Relaxed structures: P213 RhSi(110) on Pnma LaInO3(100)

3 cells of RhSi(110) on 2 of LaInO3(100), with [1-11] along [010]; the film is strained by +1.5% and −0.1% in the plane and −0.3% along its normal. The learned potential PET-MAD placed the film on the substrate, for up to three pairs of terminations. DFT then relaxed up to 6 Å on each side of the interface, with the rest of the substrate held and the rest of the film rigid, and the same atoms of each slab alone.

The interface (28 In, 28 La, 84 O, 48 Rh and 48 Si atoms), relaxed in r2SCAN+rVV10:
236
Lattice="0 8.2268 0 -11.4469 0 0 0 0 48" pbc="T T F"
O -7.667 0.142 7.334
O -1.944 0.142 7.334
O -7.669 3.973 7.332
O -1.945 3.973 7.332
O -10.794 2.057 7.926
O -5.07 2.057 7.926
La -8.436 6.172 7.992
La -2.712 6.172 7.992
In -5.809 0.11 8.275
In -0.085 0.11 8.275
In -5.81 4.004 8.274
In -0.087 4.004 8.274
La -8.516 2.059 8.398
La -2.792 2.059 8.398
O -6.133 6.168 8.367
O -0.41 6.168 8.367
O -9.753 4.598 9.34
O -4.029 4.598 9.34
O -9.754 7.744 9.341
O -4.031 7.744 9.341
O -6.788 0.428 10.127
O -1.064 0.428 10.127
O -6.791 3.676 10.123
O -1.068 3.676 10.123
La -11.325 6.171 10.82
La -5.601 6.171 10.82
O -9.232 2.056 10.86
O -3.508 2.056 10.86
In -8.608 0.021 11.159
In -2.885 0.021 11.159
In -8.608 4.093 11.159
In -2.885 4.093 11.159
O -7.983 6.17 11.329
O -2.259 6.17 11.329
La -5.81 2.055 11.535
La -0.087 2.055 11.535
O -10.326 4.61 12.36
O -4.603 4.61 12.36
O -10.326 7.731 12.36
O -4.603 7.731 12.36
O -7.465 0.496 12.972
O -1.741 0.496 12.972
O -7.465 3.617 12.972
O -1.741 3.617 12.972
La -8.675 6.17 13.833
La -2.951 6.17 13.833
O -10.793 2.057 13.88
O -5.069 2.057 13.88
In -5.723 0 14.151
In 0 0 14.151
In -5.723 4.113 14.151
In 0 4.113 14.151
O -6.378 6.17 14.421
O -0.654 6.17 14.421
La -8.496 2.057 14.469
La -2.772 2.057 14.469
O -9.706 4.61 15.33
O -3.982 4.61 15.33
O -9.706 7.731 15.33
O -3.982 7.731 15.33
O -6.844 0.496 15.942
O -1.121 0.496 15.942
O -6.844 3.617 15.942
O -1.121 3.617 15.942
La -11.357 6.17 16.803
La -5.634 6.17 16.803
O -9.239 2.057 16.851
O -3.516 2.057 16.851
In -8.585 0 17.121
In -2.862 0 17.121
In -8.585 4.113 17.121
In -2.862 4.113 17.121
La -5.813 2.057 17.439
La -0.089 2.057 17.439
O -7.931 6.17 17.392
O -2.208 6.17 17.392
O -10.326 4.61 18.3
O -4.603 4.61 18.3
O -10.326 7.731 18.3
O -4.603 7.731 18.3
O -7.465 0.496 18.912
O -1.741 0.496 18.912
O -7.465 3.617 18.912
O -1.741 3.617 18.912
O -10.793 2.057 19.821
O -5.069 2.057 19.821
La -8.675 6.17 19.773
La -2.951 6.17 19.773
In -5.723 0 20.091
In 0 0 20.091
In -5.723 4.113 20.091
In 0 4.113 20.091
La -8.496 2.057 20.41
La -2.772 2.057 20.41
O -6.378 6.17 20.362
O -0.654 6.17 20.362
O -9.706 4.61 21.27
O -3.982 4.61 21.27
O -9.706 7.731 21.27
O -3.982 7.731 21.27
O -6.892 0.551 21.783
O -1.071 0.41 21.908
O -6.873 3.645 21.851
O -1.131 3.611 21.852
La -11.312 6.213 22.747
O -3.35 2.01 22.84
La -5.688 6.114 22.819
O -9.286 2.055 22.86
In -8.562 0.013 23.04
In -8.626 4.124 23.011
In -2.834 4.097 23.044
In -2.813 8.15 23.057
La -5.741 2.085 23.295
O -7.998 6.175 23.307
La -0.142 2.064 23.374
O -2.158 6.11 23.395
O -10.423 4.561 24.148
O -4.582 4.479 24.232
O -4.511 7.655 24.211
O -10.174 7.67 24.445
O -7.255 0.671 24.56
O -7.431 3.687 24.722
O -1.606 0.365 24.883
O -1.749 3.639 24.934
O -5.016 1.974 25.637
La -3.205 5.984 25.631
O -10.97 2.073 25.706
La -8.518 6.133 25.744
O -6.123 6.126 25.849
La -8.652 2.198 26.008
In -11.385 4.132 26.037
In -5.749 8.219 25.975
La -2.769 1.921 26.22
In -5.904 3.976 26.186
In -11.361 8.179 26.189
O -0.909 5.948 26.59
O -9.471 4.381 26.818
O -7.709 0.116 26.991
O -3.741 7.956 26.961
O -3.768 4.073 27.204
Si -0.882 6.092 28.295
Si -8.496 0.077 28.408
Si -4.553 3.376 28.515
Si -3.408 7.835 28.616
Rh -6.759 2.779 28.692
Rh -10.77 7.958 28.72
Si -10.918 2.154 29.024
Si -6.937 5.042 28.967
Rh -3.078 5.483 29.02
Rh -1.688 1.241 29.507
Rh -9.299 3.892 29.471
Rh -5.506 6.842 29.616
Rh -0.67 4.102 29.67
Rh -4.441 1.431 29.758
Rh -8.316 6.672 29.904
Si -6.59 0.625 30.342
Si -10.48 5.86 30.287
Rh -8.944 1.242 30.384
Si -2.78 3.236 30.409
Rh -1.237 6.827 30.549
Rh -5.112 4.176 30.602
Si -7.527 3.256 31.011
Si -11.332 0.51 31.065
Si -3.723 6.121 31.144
Si -2.752 0.582 31.511
Si -10.375 3.307 31.496
Si -6.593 6.05 31.568
Rh -1.157 2.509 32.088
Si -1.185 5.02 32.133
Rh -8.863 5.174 32.148
Si -8.842 7.743 32.147
Rh -4.984 8.039 32.135
Si -5.024 2.296 32.153
Rh -7.319 1.411 32.731
Rh -3.458 4.154 32.8
Rh -11.101 6.885 32.813
Rh -10.148 1.421 33.075
Rh -6.335 4.152 33.12
Rh -2.506 6.904 33.114
Si -0.93 0.554 33.751
Rh -3.291 1.417 33.757
Si -8.562 3.297 33.751
Rh -10.923 4.159 33.757
Si -4.746 6.039 33.751
Rh -7.107 6.901 33.757
Si -5.59 0.561 34.362
Si -1.775 3.303 34.362
Si -9.406 6.045 34.362
Si -8.443 0.561 34.805
Si -4.628 3.304 34.805
Si -0.812 6.046 34.805
Si -10.719 2.296 35.406
Rh -6.899 2.485 35.404
Si -6.903 5.038 35.406
Rh -3.083 5.228 35.404
Si -3.087 7.781 35.406
Rh -10.714 7.97 35.404
Rh -1.549 1.405 36.002
Rh -9.181 4.147 36.002
Rh -5.365 6.89 36.002
Rh -4.411 1.409 36.38
Rh -0.595 4.152 36.38
Rh -8.226 6.894 36.38
Si -6.675 0.561 37.024
Rh -8.993 1.408 37.017
Si -2.859 3.303 37.024
Rh -5.178 4.15 37.017
Si -10.49 6.045 37.024
Rh -1.362 6.892 37.017
Si -11.326 0.523 37.636
Si -7.51 3.265 37.636
Si -3.694 6.008 37.636
Si -2.764 0.55 38.058
Si -10.396 3.292 38.058
Si -6.58 6.034 38.058
Rh -1.231 2.517 38.569
Rh -8.863 5.259 38.569
Rh -5.047 8.002 38.569
Si -5.027 2.335 38.854
Si -1.212 5.077 38.854
Si -8.843 7.819 38.854
Rh -7.294 1.387 39.385
Rh -3.478 4.129 39.385
Rh -11.11 6.871 39.385
Rh -10.265 1.389 39.567
Rh -6.449 4.132 39.567
Rh -2.634 6.874 39.567
Si -0.997 0.481 40.156
Rh -3.235 1.388 40.248
Si -8.629 3.224 40.156
Rh -10.867 4.131 40.248
Si -4.813 5.966 40.156
Rh -7.051 6.873 40.248
Si -5.513 0.511 40.771
Si -1.697 3.253 40.771
Si -9.329 5.995 40.771

The strained slab of P213 RhSi(110) alone (48 Rh and 48 Si atoms), relaxed in r2SCAN+rVV10:
96
Lattice="0 8.2268 0 -11.4469 0 0 0 0 25.6" pbc="T T F"
Si -8.439 0.601 6.577
Si -4.623 3.343 6.577
Si -0.808 6.086 6.577
Rh -6.874 2.469 7.118
Rh -3.058 5.212 7.118
Rh -10.69 7.954 7.118
Si -10.779 2.187 7.187
Si -6.964 4.929 7.187
Si -3.148 7.672 7.187
Rh -1.563 1.225 7.803
Rh -9.194 3.967 7.803
Rh -5.379 6.709 7.804
Rh -4.409 1.347 7.991
Rh -0.593 4.09 7.991
Rh -8.225 6.832 7.991
Si -6.572 0.448 8.528
Si -2.756 3.19 8.528
Si -10.388 5.933 8.528
Rh -8.95 1.296 8.793
Rh -5.135 4.039 8.793
Rh -1.319 6.781 8.793
Si -11.292 0.482 9.31
Si -7.476 3.225 9.31
Si -3.66 5.967 9.31
Si -2.734 0.525 9.739
Si -10.365 3.267 9.739
Si -6.55 6.009 9.739
Si -4.975 2.214 10.354
Rh -1.144 2.457 10.354
Si -1.16 4.957 10.354
Rh -8.776 5.199 10.354
Si -8.791 7.699 10.354
Rh -4.96 7.941 10.354
Rh -7.256 1.361 10.996
Rh -3.441 4.103 10.996
Rh -11.072 6.845 10.996
Rh -10.113 1.366 11.358
Rh -6.298 4.109 11.358
Rh -2.482 6.851 11.358
Si -0.898 0.507 11.973
Rh -3.26 1.37 11.978
Si -8.53 3.249 11.973
Rh -10.891 4.112 11.978
Si -4.714 5.992 11.973
Rh -7.075 6.854 11.978
Si -5.559 0.514 12.584
Si -1.743 3.256 12.584
Si -9.374 5.998 12.584
Si -8.412 0.514 13.027
Si -4.596 3.256 13.027
Si -0.78 5.999 13.027
Si -10.687 2.249 13.627
Rh -6.867 2.438 13.626
Si -6.871 4.991 13.627
Rh -3.051 5.18 13.626
Si -3.056 7.733 13.627
Rh -10.682 7.923 13.626
Rh -1.518 1.358 14.224
Rh -9.149 4.1 14.224
Rh -5.333 6.843 14.224
Rh -4.379 1.362 14.602
Rh -0.564 4.104 14.602
Rh -8.195 6.847 14.602
Si -6.643 0.514 15.246
Rh -8.962 1.361 15.239
Si -2.827 3.256 15.246
Rh -5.146 4.103 15.239
Si -10.459 5.998 15.246
Rh -1.331 6.845 15.239
Si -11.294 0.476 15.858
Si -7.478 3.218 15.858
Si -3.663 5.961 15.858
Si -2.733 0.503 16.28
Si -10.364 3.245 16.28
Si -6.548 5.987 16.28
Rh -1.2 2.47 16.791
Rh -8.831 5.212 16.791
Rh -5.015 7.955 16.791
Si -4.996 2.288 17.075
Si -1.18 5.03 17.075
Si -8.811 7.772 17.075
Rh -7.262 1.34 17.606
Rh -3.447 4.082 17.606
Rh -11.078 6.824 17.606
Rh -10.234 1.342 17.788
Rh -6.418 4.085 17.788
Rh -2.602 6.827 17.788
Si -0.966 0.434 18.378
Si -8.597 3.176 18.378
Si -4.781 5.919 18.378
Rh -3.204 1.341 18.47
Rh -10.835 4.084 18.47
Rh -7.019 6.826 18.47
Si -5.481 0.464 18.993
Si -1.666 3.206 18.993
Si -9.297 5.948 18.993
